Relaxed structures from a DFT study of an N vacancy near the interface of pseudomorphic Al0.25Ga0.75N on GaN(0001)

They can include metastable forms and reference structures, such as a clean host or a free molecule. Learned potentials proposed many of the starting structures, and made any amorphous part.

A periodic cell (Al40Ga280N319, charge -1), relaxed in HSE06:
639
Lattice="12.7344 11.0283 0 -12.7344 11.0283 0 0 0 25.7721" pbc="T T T"
N 0.006 1.846 0.707
N -4.768 4.597 0.718
N -1.583 4.598 0.707
N 1.601 4.6 0.7
N 4.792 4.6 0.696
N -6.361 7.354 0.672
N -3.177 7.354 0.715
N -0.002 7.358 0.657
N 3.196 7.364 0.696
N 6.377 7.359 0.661
N -11.137 10.115 0.715
N -7.956 10.109 0.714
N -4.768 10.108 0.715
N -1.591 10.11 0.712
N 1.597 10.112 0.708
N 4.781 10.116 0.708
N 7.968 10.115 0.712
N 11.147 10.117 0.717
N -9.546 12.862 0.658
N -6.361 12.869 0.709
N -3.18 12.868 0.668
N 0.003 12.872 0.713
N 3.187 12.871 0.668
N 6.373 12.875 0.713
N 9.559 12.873 0.673
N -4.768 15.627 0.708
N -1.584 15.627 0.713
N 1.594 15.627 0.715
N 4.782 15.627 0.716
N -3.177 18.389 0.712
N 0.005 18.387 0.671
N 3.188 18.389 0.717
Ga -3.17 3.677 1.35
Ga 0.008 3.682 1.343
Ga 3.2 3.67 1.313
Ga -4.773 6.439 1.345
Ga -1.58 6.434 1.344
Ga 4.789 6.441 1.325
Ga 1.594 6.451 1.312
Ga -6.363 9.186 1.342
Ga 0.004 9.187 1.336
Ga 3.19 9.197 1.343
Ga 6.374 9.191 1.335
Ga -4.766 11.95 1.339
Ga -11.136 11.959 1.344
Ga -7.96 11.952 1.337
Ga -1.593 11.951 1.339
Ga 1.601 11.953 1.337
Ga 4.777 11.956 1.337
Ga 7.971 11.957 1.34
Ga 11.149 11.961 1.349
Ga -6.358 14.706 1.344
Ga -3.177 14.701 1.337
Ga 3.189 14.703 1.34
Ga -4.773 17.469 1.335
Ga -1.581 17.47 1.339
Ga 1.591 17.47 1.342
Ga 4.784 17.469 1.343
Ga 0.006 20.221 1.344
Ga -9.549 9.197 1.358
Ga -3.178 9.188 1.356
Ga 9.558 9.198 1.353
Ga 0.005 14.708 1.352
Ga 6.375 14.71 1.355
N -3.161 3.684 3.307
N 0.024 3.691 3.285
N 3.219 3.668 3.254
N -4.767 6.438 3.301
N -1.579 6.426 3.3
N 4.791 6.441 3.277
N 1.603 6.467 3.254
N -9.552 9.201 3.31
N -6.363 9.189 3.298
N -3.176 9.183 3.308
N 0.004 9.192 3.291
N 3.193 9.205 3.292
N 6.376 9.196 3.29
N 9.561 9.201 3.303
N -7.954 11.949 3.292
N -4.766 11.945 3.295
N -1.589 11.949 3.295
N -11.142 11.964 3.3
N 1.598 11.953 3.293
N 4.78 11.958 3.293
N 7.969 11.957 3.295
N 11.159 11.967 3.306
N -6.348 14.704 3.292
N -3.173 14.703 3.292
N 0.006 14.708 3.303
N 3.189 14.708 3.297
N 6.377 14.713 3.305
N -4.766 17.468 3.29
N -1.582 17.468 3.295
N 1.595 17.469 3.298
N 4.78 17.47 3.299
N 0.008 20.227 3.3
Ga -4.758 4.598 3.941
Ga 1.635 4.62 3.863
Ga 4.792 4.601 3.915
Ga -3.166 7.341 3.949
Ga -6.359 7.353 3.942
Ga 0.008 7.352 3.932
Ga 3.198 7.363 3.915
Ga 6.377 7.359 3.929
Ga -11.142 10.132 3.949
Ga -7.954 10.114 3.938
Ga -4.768 10.105 3.938
Ga -1.586 10.108 3.936
Ga 1.596 10.111 3.93
Ga 4.785 10.119 3.93
Ga 7.966 10.118 3.934
Ga 11.152 10.127 3.94
Ga -9.546 12.873 3.933
Ga -6.361 12.866 3.932
Ga -3.179 12.867 3.937
Ga 0.004 12.867 3.933
Ga 3.188 12.871 3.936
Ga 6.375 12.873 3.936
Ga 9.561 12.875 3.945
Ga -4.763 15.628 3.929
Ga -1.586 15.629 3.933
Ga 1.598 15.63 3.935
Ga 4.782 15.63 3.937
Ga -3.175 18.389 3.933
Ga 0.005 18.392 3.94
Ga 3.187 18.39 3.94
Ga 0.012 1.875 3.969
Ga -1.555 4.588 3.97
N 1.717 4.666 5.762
N 0.006 1.91 5.93
N -4.759 4.595 5.892
N -1.527 4.565 5.93
N 4.822 4.606 5.865
N -3.159 7.33 5.907
N 0.005 7.348 5.883
N -6.36 7.351 5.896
N 3.218 7.383 5.865
N 6.384 7.361 5.882
N -11.148 10.144 5.907
N -7.956 10.112 5.892
N -4.766 10.098 5.894
N -1.588 10.105 5.89
N 1.593 10.11 5.886
N 4.786 10.124 5.884
N 7.964 10.117 5.888
N 11.149 10.129 5.89
N -9.549 12.871 5.884
N -6.361 12.863 5.888
N -3.18 12.864 5.891
N 0 12.867 5.889
N 3.182 12.871 5.891
N 6.369 12.875 5.889
N 9.55 12.869 5.891
N -4.756 15.627 5.883
N -1.585 15.628 5.889
N 1.594 15.631 5.89
N 4.778 15.631 5.892
N -3.174 18.389 5.888
N 0.003 18.393 5.894
N 3.183 18.395 5.896
Ga -3.155 3.676 6.542
Ga 3.226 3.693 6.487
Ga -4.765 6.427 6.535
Ga 4.79 6.439 6.51
Ga 1.627 6.459 6.488
Ga -9.561 9.212 6.534
Ga -6.367 9.19 6.53
Ga -3.173 9.17 6.533
Ga 0.003 9.179 6.526
Ga 3.196 9.203 6.522
Ga 6.373 9.197 6.523
Ga 9.558 9.203 6.528
Ga -4.772 11.939 6.526
Ga -1.59 11.94 6.527
Ga 1.591 11.946 6.525
Ga -7.964 11.954 6.527
Ga 4.779 11.956 6.526
Ga 7.961 11.954 6.53
Ga 11.154 11.977 6.541
Ga -6.347 14.705 6.521
Ga -3.174 14.704 6.525
Ga 0.004 14.706 6.526
Ga 3.185 14.71 6.527
Ga 6.376 14.712 6.531
Ga -4.765 17.465 6.522
Ga -1.587 17.468 6.527
Ga 1.593 17.47 6.529
Ga 4.775 17.47 6.53
Ga 0 20.237 6.534
Ga 0.189 3.785 6.644
Ga -1.563 6.388 6.567
Ga -11.166 11.997 6.567
N 3.236 3.678 8.44
N 1.62 6.475 8.44
N -3.264 3.646 8.48
N -1.562 6.288 8.521
N -4.783 6.427 8.489
N 4.786 6.435 8.466
N -3.176 9.145 8.491
N -9.585 9.226 8.492
N -6.379 9.19 8.484
N -0.011 9.164 8.48
N 3.187 9.198 8.478
N 6.359 9.185 8.478
N 9.533 9.173 8.485
N -4.78 11.93 8.482
N -1.598 11.933 8.482
N 1.58 11.937 8.48
N 4.76 11.949 8.481
N 7.919 11.931 8.484
N 11.073 11.899 8.479
N -11.253 12.05 8.521
N -7.984 11.951 8.481
N -6.353 14.697 8.478
N -3.179 14.696 8.48
N -0.004 14.699 8.484
N 3.169 14.704 8.482
N 6.335 14.707 8.487
N -4.775 17.452 8.477
N -1.592 17.459 8.483
N 1.586 17.465 8.484
N 4.76 17.474 8.486
N -0.01 20.224 8.488
Ga 1.516 4.55 8.842
Ga -4.8 4.59 9.125
Ga 4.782 4.598 9.104
Ga -3.15 7.279 9.123
Ga -0.004 7.301 9.103
Ga 3.192 7.35 9.105
Ga 6.368 7.348 9.108
Ga -6.37 7.352 9.119
Ga -7.973 10.118 9.118
Ga -4.772 10.086 9.116
Ga -1.594 10.088 9.117
Ga 1.581 10.091 9.111
Ga 4.772 10.111 9.116
Ga 7.946 10.101 9.118
Ga 11.124 10.098 9.124
Ga -11.189 10.18 9.123
Ga 9.51 12.847 9.118
Ga -9.594 12.888 9.103
Ga -6.38 12.858 9.11
Ga -3.19 12.856 9.113
Ga -0.009 12.857 9.116
Ga 3.17 12.863 9.114
Ga 6.347 12.867 9.12
Ga -4.772 15.616 9.115
Ga -1.594 15.621 9.118
Ga 1.584 15.627 9.119
Ga 4.754 15.632 9.119
Ga -3.189 18.37 9.118
Ga -0.003 18.389 9.118
Ga 3.167 18.404 9.118
Ga -0.223 2.011 9.199
Ga -1.557 4.319 9.2
N 1.538 4.564 10.94
N -4.798 4.59 11.086
N 4.759 4.592 11.063
N -6.377 7.349 11.074
N -3.194 7.342 11.08
N -0.014 7.342 11.062
N 3.174 7.337 11.064
N 6.359 7.345 11.066
N -11.157 10.108 11.08
N -7.966 10.11 11.076
N -4.784 10.104 11.074
N -1.596 10.103 11.075
N 1.58 10.103 11.07
N 4.766 10.104 11.075
N 7.942 10.101 11.079
N 11.126 10.097 11.085
N -9.566 12.859 11.062
N -6.376 12.858 11.069
N -3.191 12.86 11.068
N -0.01 12.859 11.074
N 3.17 12.863 11.07
N 6.348 12.859 11.08
N 9.525 12.854 11.083
N -4.782 15.617 11.074
N -1.603 15.62 11.076
N 1.582 15.623 11.077
N 4.755 15.625 11.078
N -3.194 18.368 11.077
N -0.009 18.378 11.074
N 3.173 18.379 11.076
N -0.024 1.8 11.161
N -1.638 4.596 11.161
Ga -3.215 3.661 11.739
Ga -0.023 3.664 11.696
Ga 3.136 3.68 11.65
Ga -4.787 6.427 11.715
Ga -1.603 6.427 11.719
Ga 1.571 6.389 11.65
Ga 4.766 6.426 11.701
Ga -9.564 9.193 11.697
Ga -6.377 9.186 11.711
Ga -3.192 9.18 11.696
Ga -0.006 9.171 11.703
Ga 3.17 9.175 11.693
Ga 6.355 9.179 11.711
Ga 9.536 9.18 11.704
Ga -11.154 11.943 11.718
Ga -4.784 11.943 11.706
Ga -1.602 11.939 11.709
Ga 1.583 11.939 11.708
Ga 4.758 11.941 11.713
Ga 7.941 11.94 11.718
Ga 11.112 11.932 11.739
Ga -7.977 11.952 11.703
Ga -6.384 14.699 11.692
Ga -3.193 14.696 11.71
Ga -0.009 14.699 11.7
Ga 3.17 14.698 11.713
Ga 6.347 14.701 11.705
Ga -4.788 17.454 11.71
Ga -1.598 17.459 11.713
Ga 1.581 17.462 11.713
Ga 4.766 17.463 11.712
Ga -0.012 20.217 11.716
N 3.164 3.642 13.637
N 1.552 6.434 13.637
N -9.56 9.187 13.65
N -3.193 9.186 13.648
N 3.173 9.183 13.644
N -6.378 14.7 13.643
N -3.207 3.63 13.7
N -0.007 3.674 13.658
N -4.816 6.447 13.68
N 4.797 6.445 13.665
N -1.572 6.453 13.687
N -0.007 9.149 13.668
N 6.356 9.148 13.674
N -6.377 9.153 13.674
N 9.538 9.182 13.655
N -11.116 11.957 13.687
N -7.998 11.964 13.669
N -4.753 11.961 13.67
N -1.63 11.959 13.672
N 1.612 11.959 13.672
N 4.732 11.958 13.675
N 7.971 11.956 13.682
N 11.089 11.953 13.7
N -3.192 14.665 13.673
N -0.009 14.7 13.65
N 3.172 14.665 13.675
N 6.351 14.699 13.656
N -4.815 17.472 13.673
N -1.57 17.474 13.676
N 1.553 17.475 13.676
N 4.795 17.476 13.676
N -0.01 20.179 13.68
Ga -0.01 1.835 14.281
Ga -4.793 4.591 14.298
Ga -1.601 4.59 14.281
Ga 1.58 4.589 14.28
Ga 4.758 4.586 14.268
Al -0.003 7.342 14.262
Ga 3.167 7.341 14.268
Al 6.356 7.345 14.271
Al -6.376 7.35 14.276
Ga -3.192 7.351 14.291
Ga -11.149 10.105 14.292
Ga -7.971 10.109 14.284
Ga -4.782 10.105 14.286
Ga -1.6 10.1 14.283
Ga 1.584 10.101 14.283
Ga 4.762 10.1 14.285
Ga 7.948 10.101 14.292
Ga 11.129 10.1 14.297
Al -9.561 12.87 14.262
Ga -6.377 12.864 14.282
Al -3.192 12.861 14.272
Ga -0.009 12.863 14.287
Al 3.173 12.862 14.275
Ga 6.353 12.863 14.292
Al 9.532 12.857 14.291
Ga -4.788 15.616 14.284
Ga -1.599 15.618 14.288
Ga 1.58 15.619 14.289
Ga 4.765 15.62 14.291
Ga -3.194 18.375 14.29
Al -0.008 18.377 14.276
Ga 3.175 18.381 14.289
N -0.008 1.869 16.246
N -1.571 4.574 16.246
N 1.556 4.575 16.242
N 4.797 4.573 16.233
N -0.002 7.348 16.163
N 6.36 7.348 16.168
N -6.375 7.351 16.173
N -3.192 7.386 16.25
N 3.175 7.382 16.233
N -7.996 10.091 16.244
N -4.752 10.09 16.245
N -1.628 10.088 16.243
N 1.616 10.089 16.242
N 4.737 10.088 16.244
N -9.556 12.868 16.163
N -6.373 12.898 16.241
N -3.19 12.863 16.169
N -0.007 12.898 16.245
N 3.175 12.864 16.171
N 9.539 12.861 16.185
N -4.812 15.602 16.243
N -1.568 15.602 16.246
N 1.554 15.603 16.248
N 4.797 15.604 16.25
N -3.191 18.41 16.248
N -0.007 18.376 16.173
N 3.177 18.413 16.248
N -4.817 4.577 16.255
N -11.119 10.087 16.251
N 7.981 10.087 16.25
N 11.105 10.085 16.255
N 6.357 12.898 16.251
Ga -3.191 3.666 16.849
Al -0.007 3.673 16.837
Ga 3.177 3.667 16.842
Ga -1.589 6.434 16.841
Ga 1.579 6.433 16.842
Ga 4.773 6.432 16.837
Al -9.557 9.188 16.845
Ga -6.374 9.181 16.847
Al -3.19 9.188 16.843
Ga -0.005 9.177 16.842
Al 3.176 9.184 16.837
Ga 6.359 9.177 16.846
Al 9.543 9.186 16.848
Ga -4.775 11.949 16.845
Ga -1.605 11.947 16.845
Ga 1.592 11.947 16.846
Ga 4.76 11.947 16.848
Ga 11.129 11.948 16.849
Ga -11.141 11.951 16.841
Ga -7.974 11.951 16.842
Al -6.376 14.702 16.836
Ga -3.191 14.692 16.846
Al -0.007 14.701 16.844
Ga 3.176 14.693 16.85
Al 6.358 14.702 16.849
Ga -4.79 17.461 16.846
Ga -1.591 17.462 16.849
Ga 1.579 17.463 16.85
Ga 4.776 17.464 16.85
Ga -4.79 6.436 16.851
Ga 7.956 11.946 16.854
Ga -0.006 20.207 16.851
N -0.004 3.675 18.733
N -9.554 9.189 18.738
N -3.188 9.19 18.737
N 3.179 9.188 18.732
N 9.546 9.188 18.741
N -6.371 14.703 18.731
N -0.004 14.703 18.738
N 6.361 14.703 18.742
N -3.189 3.638 18.808
N 3.18 3.637 18.802
N 4.804 6.45 18.798
N -4.813 6.452 18.809
N -1.563 6.452 18.802
N 1.556 6.451 18.802
N -6.371 9.152 18.806
N -0.004 9.151 18.802
N 6.362 9.151 18.805
N -11.113 11.965 18.803
N -7.995 11.965 18.802
N -4.746 11.965 18.804
N -1.628 11.965 18.804
N 1.62 11.965 18.805
N 4.738 11.964 18.807
N 7.985 11.964 18.811
N 11.106 11.964 18.808
N -3.187 14.665 18.805
N 3.179 14.666 18.808
N -4.811 17.478 18.804
N -1.563 17.478 18.808
N 1.556 17.479 18.808
N 4.804 17.479 18.809
N -0.004 20.179 18.809
Ga -0.003 1.845 19.406
Ga -4.786 4.591 19.411
Ga -1.588 4.591 19.406
Ga 1.581 4.59 19.404
Ga 4.778 4.59 19.404
Al -6.371 7.352 19.411
Ga -3.187 7.359 19.407
Al -0.004 7.351 19.404
Ga 3.18 7.358 19.404
Al 6.363 7.35 19.404
Ga -11.139 10.105 19.408
Ga -7.969 10.105 19.409
Ga -4.772 10.104 19.409
Ga -1.602 10.104 19.407
Ga 1.595 10.103 19.405
Ga 4.764 10.103 19.407
Ga 7.961 10.103 19.411
Ga 11.132 10.104 19.411
Al -9.554 12.865 19.404
Ga -6.371 12.873 19.405
Al -3.187 12.865 19.407
Ga -0.004 12.872 19.409
Al 3.179 12.865 19.409
Ga 6.362 12.873 19.412
Al 9.547 12.865 19.409
Ga -4.786 15.618 19.406
Ga -1.589 15.618 19.41
Ga 1.581 15.619 19.411
Ga 4.778 15.619 19.413
Ga -3.187 18.386 19.41
Al -0.003 18.379 19.411
Ga 3.18 18.388 19.412
N -6.368 7.353 21.301
N -0.001 7.353 21.294
N 6.368 7.353 21.294
N -9.551 12.866 21.295
N -3.184 12.866 21.297
N 3.182 12.867 21.299
N 9.55 12.867 21.299
N 0 18.381 21.301
N -0.001 1.876 21.365
N -4.809 4.577 21.37
N -1.56 4.577 21.365
N 1.559 4.577 21.363
N 4.808 4.577 21.362
N -3.185 7.39 21.367
N 3.183 7.391 21.362
N -11.111 10.091 21.367
N -7.992 10.09 21.368
N -4.744 10.09 21.368
N -1.625 10.091 21.366
N 1.623 10.092 21.364
N 4.743 10.092 21.365
N 7.991 10.091 21.37
N 11.11 10.091 21.369
N -6.367 12.903 21.364
N -0.001 12.904 21.368
N 6.366 12.905 21.371
N -4.807 15.605 21.365
N -1.56 15.605 21.368
N 1.559 15.606 21.37
N 4.806 15.606 21.371
N -3.184 18.418 21.369
N 3.183 18.418 21.371
Ga -3.184 3.668 21.972
Al 0 3.677 21.968
Ga 3.184 3.668 21.966
Ga -4.783 6.438 21.974
Ga -1.585 6.438 21.968
Ga 1.584 6.438 21.965
Ga 4.784 6.438 21.964
Al -9.552 9.191 21.974
Ga -6.368 9.182 21.974
Al -3.184 9.19 21.973
Ga -0.001 9.182 21.968
Al 3.183 9.192 21.968
Ga 6.367 9.182 21.969
Al 9.551 9.192 21.974
Ga -11.136 11.952 21.968
Ga -7.966 11.952 21.969
Ga -4.768 11.951 21.971
Ga -1.6 11.952 21.971
Ga 1.598 11.952 21.971
Ga 4.767 11.953 21.972
Ga 7.967 11.953 21.974
Ga 11.135 11.953 21.972
Al -6.366 14.704 21.968
Ga -3.184 14.696 21.971
Al 0 14.705 21.974
Ga 3.183 14.697 21.974
Al 6.367 14.706 21.976
Ga -4.783 17.466 21.969
Ga -1.584 17.466 21.973
Ga 1.584 17.467 21.975
Ga 4.782 17.467 21.975
Ga 0 20.211 21.974
N -3.181 3.639 23.928
N 3.188 3.637 23.922
N 0.002 3.679 23.861
N -4.807 6.455 23.931
N -1.557 6.455 23.923
N 1.56 6.457 23.921
N 4.815 6.457 23.919
N -9.549 9.193 23.868
N -6.365 9.152 23.93
N -3.182 9.191 23.866
N 0.001 9.154 23.924
N 3.186 9.196 23.86
N 6.37 9.155 23.925
N 9.555 9.194 23.867
N -11.107 11.968 23.924
N -7.99 11.967 23.925
N -4.738 11.967 23.928
N -1.624 11.968 23.928
N 1.628 11.97 23.927
N 4.744 11.971 23.928
N 7.997 11.971 23.93
N 11.11 11.97 23.928
N -6.361 14.704 23.86
N -3.18 14.666 23.927
N 0.003 14.707 23.867
N 3.186 14.668 23.931
N 6.37 14.708 23.869
N -4.805 17.484 23.925
N -1.554 17.484 23.93
N 1.56 17.484 23.932
N 4.811 17.484 23.932
N 0.002 20.182 23.931
Ga 0.003 1.846 24.529
Ga -4.775 4.595 24.537
Ga -1.584 4.595 24.529
Ga 1.591 4.595 24.523
Ga 4.786 4.596 24.52
Al -6.364 7.354 24.545
Ga -3.18 7.358 24.535
Al 0 7.355 24.534
Ga 3.189 7.362 24.52
Al 6.372 7.356 24.536
Ga -11.136 10.111 24.535
Ga -7.961 10.108 24.534
Ga -4.768 10.107 24.534
Ga -1.595 10.108 24.532
Ga 1.598 10.109 24.529
Ga 4.774 10.111 24.529
Ga 7.967 10.111 24.532
Ga 11.142 10.112 24.536
Al -9.548 12.865 24.534
Ga -6.364 12.872 24.529
Al -3.181 12.867 24.541
Ga 0.002 12.873 24.532
Al 3.186 12.869 24.542
Ga 6.37 12.875 24.534
Al 9.555 12.87 24.545
Ga -4.776 15.623 24.529
Ga -1.585 15.623 24.532
Ga 1.59 15.624 24.535
Ga 4.783 15.624 24.536
Ga -3.18 18.389 24.532
Al 0.003 18.385 24.544
Ga 3.186 18.389 24.536
